Relaxed crystal structures

Au8NbO4(AsO4)7 (C2), relaxed in r2SCAN:
{"group": "C2", "cell": {"a": 15.779, "b": 11.921, "c": 10.666, "beta": 131.32}, "sites": [["Au", "4c", 0.0024, 0, 0.259], ["Au", "4c", 0.0019, 0.5011, 0.752], ["Au", "4c", 0.247, 0.7566, 0.7527], ["Au", "4c", 0.2493, 0.2515, 0.7461], ["Nb", "2a", 0, 0.1652, 0], ["As", "2a", 0, 0.6574, 0], ["As", "2b", 0, 0.3461, 0.5], ["As", "2b", 0, 0.8412, 0.5], ["As", "4c", 0.2485, 0.0981, 0.9965], ["As", "4c", 0.2486, 0.4067, 0.4955], ["O", "4c", 0.0722, 0.582, 0.1797], ["O", "4c", 0.0748, 0.0785, 0.1903], ["O", "4c", 0.0748, 0.4209, 0.6808], ["O", "4c", 0.0753, 0.9175, 0.6795], ["O", "4c", 0.0973, 0.265, 0.519], ["O", "4c", 0.0971, 0.7592, 0.5205], ["O", "4c", 0.0994, 0.7387, 0.0254], ["O", "4c", 0.1047, 0.2554, 0.0199], ["O", "4c", 0.1467, 0.0224, 0.973], ["O", "4c", 0.151, 0.4883, 0.4746], ["O", "4c", 0.1528, 0.9841, 0.4867], ["O", "4c", 0.1543, 0.5135, 0.9795], ["O", "4c", 0.1754, 0.1707, 0.8142], ["O", "4c", 0.1751, 0.6741, 0.8235], ["O", "4c", 0.1755, 0.332, 0.3148], ["O", "4c", 0.1774, 0.8319, 0.3239]]}

BiAu8O4(AsO4)7 (C2), relaxed in r2SCAN:
{"group": "C2", "cell": {"a": 15.603, "b": 12.138, "c": 10.602, "beta": 130.83}, "sites": [["Bi", "2a", 0, 0, 0], ["Au", "4c", 0.0077, 0.3366, 0.7561], ["Au", "4c", 0.01, 0.842, 0.2685], ["Au", "4c", 0.2474, 0.0869, 0.7386], ["Au", "4c", 0.2478, 0.5989, 0.7593], ["As", "2a", 0, 0.4929, 0], ["As", "2b", 0, 0.1823, 0.5], ["As", "2b", 0, 0.6811, 0.5], ["As", "4c", 0.2433, 0.9385, 0.9902], ["As", "4c", 0.2439, 0.2437, 0.4873], ["O", "4c", 0.0681, 0.4192, 0.1786], ["O", "4c", 0.0726, 0.7561, 0.6792], ["O", "4c", 0.0786, 0.2548, 0.682], ["O", "4c", 0.0955, 0.1021, 0.5125], ["O", "4c", 0.0963, 0.9202, 0.2216], ["O", "4c", 0.0992, 0.6, 0.525], ["O", "4c", 0.1025, 0.573, 0.0322], ["O", "4c", 0.1081, 0.1014, 0.0102], ["O", "4c", 0.136, 0.87, 0.9649], ["O", "4c", 0.1454, 0.3223, 0.4692], ["O", "4c", 0.1576, 0.8209, 0.4965], ["O", "4c", 0.1613, 0.3494, 0.9829], ["O", "4c", 0.1722, 0.0053, 0.8051], ["O", "4c", 0.1715, 0.1733, 0.3049], ["O", "4c", 0.1772, 0.5133, 0.8301], ["O", "4c", 0.1803, 0.6696, 0.3323]]}

Au8CrO4(AsO4)7 (C2), relaxed in r2SCAN:
{"group": "C2", "cell": {"a": 15.726, "b": 11.939, "c": 10.566, "beta": 131.2}, "sites": [["Au", "4c", 0.0009, 0, 0.2509], ["Au", "4c", 0.0017, 0.4976, 0.7522], ["Au", "4c", 0.2494, 0.7512, 0.2481], ["Au", "4c", 0.25, 0.2496, 0.2498], ["Cr", "2a", 0, 0.6591, 0], ["As", "2a", 0, 0.1568, 0], ["As", "2b", 0, 0.3408, 0.5], ["As", "2b", 0, 0.843, 0.5], ["As", "4c", 0.2489, 0.0923, 0.9996], ["As", "4c", 0.2496, 0.4067, 0.4994], ["O", "4c", 0.0681, 0.5801, 0.1749], ["O", "4c", 0.0739, 0.9178, 0.6817], ["O", "4c", 0.0749, 0.0821, 0.1821], ["O", "4c", 0.0751, 0.4158, 0.6818], ["O", "4c", 0.0974, 0.7399, 0.0211], ["O", "4c", 0.0981, 0.2374, 0.0204], ["O", "4c", 0.0983, 0.2603, 0.5207], ["O", "4c", 0.0983, 0.7623, 0.5209], ["O", "4c", 0.1506, 0.0118, 0.9788], ["O", "4c", 0.1508, 0.4864, 0.4779], ["O", "4c", 0.1527, 0.988, 0.4803], ["O", "4c", 0.1538, 0.5118, 0.9818], ["O", "4c", 0.1756, 0.1694, 0.8201], ["O", "4c", 0.1755, 0.3324, 0.317], ["O", "4c", 0.1757, 0.6661, 0.8174], ["O", "4c", 0.1756, 0.8318, 0.3188]]}

Au8TaO4(AsO4)7 (C2), relaxed in r2SCAN:
{"group": "C2", "cell": {"a": 15.762, "b": 11.928, "c": 10.664, "beta": 131.29}, "sites": [["Au", "4c", 0.0025, 0, 0.7522], ["Au", "4c", 0.0032, 0.4994, 0.2596], ["Au", "4c", 0.2472, 0.2563, 0.7534], ["Au", "4c", 0.2491, 0.7502, 0.7453], ["Ta", "2a", 0, 0.6639, 0], ["As", "2a", 0, 0.1561, 0], ["As", "2b", 0, 0.3408, 0.5], ["As", "2b", 0, 0.845, 0.5], ["As", "4c", 0.2479, 0.5976, 0.9959], ["As", "4c", 0.2481, 0.9058, 0.495], ["O", "4c", 0.0718, 0.0808, 0.1795], ["O", "4c", 0.0749, 0.4171, 0.6795], ["O", "4c", 0.0752, 0.9197, 0.6808], ["O", "4c", 0.0764, 0.5778, 0.1918], ["O", "4c", 0.0974, 0.2587, 0.5213], ["O", "4c", 0.0971, 0.7639, 0.5183], ["O", "4c", 0.0998, 0.2373, 0.0261], ["O", "4c", 0.1043, 0.7548, 0.0191], ["O", "4c", 0.1455, 0.5227, 0.9727], ["O", "4c", 0.1504, 0.9873, 0.4743], ["O", "4c", 0.1532, 0.4831, 0.4873], ["O", "4c", 0.1551, 0.0123, 0.9796], ["O", "4c", 0.1749, 0.6692, 0.8131], ["O", "4c", 0.1751, 0.8312, 0.3144], ["O", "4c", 0.1755, 0.174, 0.8246], ["O", "4c", 0.1776, 0.331, 0.3245]]}

Au8SbO4(AsO4)7 (C2), relaxed in r2SCAN:
{"group": "C2", "cell": {"a": 15.654, "b": 11.98, "c": 10.615, "beta": 130.95}, "sites": [["Au", "4c", 0.0046, 0, 0.7536], ["Au", "4c", 0.006, 0.5029, 0.2615], ["Au", "4c", 0.248, 0.2575, 0.7545], ["Au", "4c", 0.2484, 0.7501, 0.7432], ["Sb", "2a", 0, 0.6614, 0], ["As", "2a", 0, 0.1568, 0], ["As", "2b", 0, 0.3437, 0.5], ["As", "2b", 0, 0.8444, 0.5], ["As", "4c", 0.2459, 0.5984, 0.9944], ["As", "4c", 0.2464, 0.9073, 0.4926], ["O", "4c", 0.0705, 0.0821, 0.1794], ["O", "4c", 0.0737, 0.4193, 0.6797], ["O", "4c", 0.0768, 0.9184, 0.6813], ["O", "4c", 0.0871, 0.5818, 0.2041], ["O", "4c", 0.0967, 0.7635, 0.5161], ["O", "4c", 0.0983, 0.2619, 0.5224], ["O", "4c", 0.1009, 0.2377, 0.0278], ["O", "4c", 0.1046, 0.755, 0.0154], ["O", "4c", 0.1418, 0.5253, 0.9709], ["O", "4c", 0.1479, 0.9873, 0.4729], ["O", "4c", 0.1551, 0.4859, 0.4897], ["O", "4c", 0.1575, 0.0117, 0.981], ["O", "4c", 0.1737, 0.6687, 0.8109], ["O", "4c", 0.1736, 0.8342, 0.3113], ["O", "4c", 0.1763, 0.1737, 0.8255], ["O", "4c", 0.1784, 0.3324, 0.3269]]}

Au8(AsO4)7(PO4) (C2), relaxed in r2SCAN:
{"group": "C2", "cell": {"a": 15.655, "b": 11.79, "c": 10.516, "beta": 131.1}, "sites": [["Au", "4c", 0.0023, 0, 0.7521], ["Au", "4c", 0.0033, 0.4981, 0.2573], ["Au", "4c", 0.2475, 0.746, 0.7515], ["Au", "4c", 0.2493, 0.2495, 0.7463], ["As", "2a", 0, 0.3414, 0], ["As", "2a", 0, 0.8409, 0], ["As", "2b", 0, 0.158, 0.5], ["As", "4c", 0.2481, 0.089, 0.4968], ["As", "4c", 0.2482, 0.4081, 0.9956], ["P", "2b", 0, 0.6536, 0.5], ["O", "4c", 0.0639, 0.5837, 0.664], ["O", "4c", 0.0738, 0.9168, 0.182], ["O", "4c", 0.0747, 0.4163, 0.183], ["O", "4c", 0.0768, 0.0826, 0.6831], ["O", "4c", 0.0924, 0.7266, 0.5249], ["O", "4c", 0.097, 0.2393, 0.516], ["O", "4c", 0.0994, 0.2611, 0.0206], ["O", "4c", 0.0992, 0.7594, 0.0223], ["O", "4c", 0.1489, 0.0107, 0.4789], ["O", "4c", 0.1497, 0.4908, 0.9733], ["O", "4c", 0.1533, 0.9899, 0.9838], ["O", "4c", 0.1568, 0.5033, 0.485], ["O", "4c", 0.1737, 0.3325, 0.8131], ["O", "4c", 0.1757, 0.1646, 0.3149], ["O", "4c", 0.1757, 0.6661, 0.3218], ["O", "4c", 0.1756, 0.832, 0.822]]}

Au8VO4(AsO4)7 (C2), relaxed in r2SCAN:
{"group": "C2", "cell": {"a": 15.77, "b": 11.808, "c": 10.639, "beta": 131.22}, "sites": [["Au", "4c", 0.002, 0, 0.2512], ["Au", "4c", 0.0025, 0.4958, 0.7494], ["Au", "4c", 0.248, 0.2489, 0.7478], ["Au", "4c", 0.2493, 0.2503, 0.248], ["V", "2a", 0, 0.6588, 0], ["As", "2a", 0, 0.1571, 0], ["As", "2b", 0, 0.3377, 0.5], ["As", "2b", 0, 0.8431, 0.5], ["As", "4c", 0.2482, 0.0917, 0.9987], ["As", "4c", 0.2483, 0.4058, 0.4982], ["O", "4c", 0.0647, 0.5772, 0.1747], ["O", "4c", 0.0724, 0.9188, 0.6803], ["O", "4c", 0.0751, 0.0815, 0.1809], ["O", "4c", 0.0761, 0.4139, 0.6804], ["O", "4c", 0.0969, 0.256, 0.5183], ["O", "4c", 0.0977, 0.2388, 0.0199], ["O", "4c", 0.0992, 0.7617, 0.5237], ["O", "4c", 0.1016, 0.7414, 0.0282], ["O", "4c", 0.1493, 0.0114, 0.9771], ["O", "4c", 0.1493, 0.4846, 0.4783], ["O", "4c", 0.1538, 0.5088, 0.9784], ["O", "4c", 0.1538, 0.989, 0.4793], ["O", "4c", 0.1747, 0.1672, 0.8179], ["O", "4c", 0.175, 0.3319, 0.3163], ["O", "4c", 0.1772, 0.6679, 0.8209], ["O", "4c", 0.1779, 0.8287, 0.3226]]}

Au8(AsO4)7(PO4) (C2), relaxed in HSE06:
{"group": "C2", "cell": {"a": 15.594, "b": 12.428, "c": 10.374, "beta": 130.88}, "sites": [["Au", "4c", 0.0019, 0, 0.7519], ["Au", "4c", 0.0029, 0.4989, 0.2569], ["Au", "4c", 0.2474, 0.7469, 0.751], ["Au", "4c", 0.2495, 0.2494, 0.747], ["As", "2a", 0, 0.3444, 0], ["As", "2a", 0, 0.8436, 0], ["As", "2b", 0, 0.1554, 0.5], ["As", "4c", 0.2484, 0.0921, 0.4973], ["As", "4c", 0.2486, 0.4057, 0.9962], ["P", "2b", 0, 0.6522, 0.5], ["O", "4c", 0.0611, 0.5856, 0.6645], ["O", "4c", 0.0711, 0.4152, 0.183], ["O", "4c", 0.0709, 0.9154, 0.1823], ["O", "4c", 0.0735, 0.0842, 0.6834], ["O", "4c", 0.0933, 0.722, 0.5287], ["O", "4c", 0.0978, 0.2329, 0.5202], ["O", "4c", 0.0994, 0.7659, 0.0252], ["O", "4c", 0.1001, 0.2678, 0.025], ["O", "4c", 0.1487, 0.0174, 0.4757], ["O", "4c", 0.1498, 0.4849, 0.9702], ["O", "4c", 0.1525, 0.9833, 0.9802], ["O", "4c", 0.156, 0.5105, 0.481], ["O", "4c", 0.1772, 0.3334, 0.8143], ["O", "4c", 0.1784, 0.8344, 0.8205], ["O", "4c", 0.1791, 0.1634, 0.3149], ["O", "4c", 0.1787, 0.6651, 0.3212]]}
